Relaxed structures from a DFT study of a free-standing 0.75 nm diameter [111] nanowire of Nb (Im-3m); 7 atoms per repeat

They can include metastable forms, forms that only their symmetry keeps from distorting, and reference structures, such as a clean host or a free molecule. Many lattices were held, and may come from another functional.

A wire (7 Nb atoms), relaxed in PBEsol:
7
Lattice="2.8751 0 0 0 16.4 0 0 -8.2 14.2028" pbc="T F F"
Nb 0.963 2.85 4.936
Nb 1.912 5.35 4.936
Nb 1.912 1.599 7.101
Nb 0 4.1 7.101
Nb 0.963 6.601 7.101
Nb 0.963 2.85 9.267
Nb 1.912 5.35 9.267

A wire (7 Nb atoms), relaxed in r2SCAN:
7
Lattice="2.8751 0 0 0 16.4 0 0 -8.2 14.2028" pbc="T F F"
Nb 0.968 2.831 4.904
Nb 1.907 5.369 4.904
Nb 1.907 1.563 7.101
Nb 0 4.1 7.102
Nb 0.968 6.637 7.101
Nb 0.968 2.831 9.299
Nb 1.907 5.369 9.299

A wire (7 Nb atoms, net moment 2.5 μB), relaxed in r2SCAN:
7
Lattice="2.8751 0 0 0 16.4 0 0 -8.2 14.2028" pbc="T F F"
Nb 0.991 2.829 4.899
Nb 1.885 5.371 4.899
Nb 1.885 1.557 7.101
Nb 0 4.1 7.101
Nb 0.991 6.643 7.101
Nb 0.991 2.829 9.303
Nb 1.884 5.371 9.304
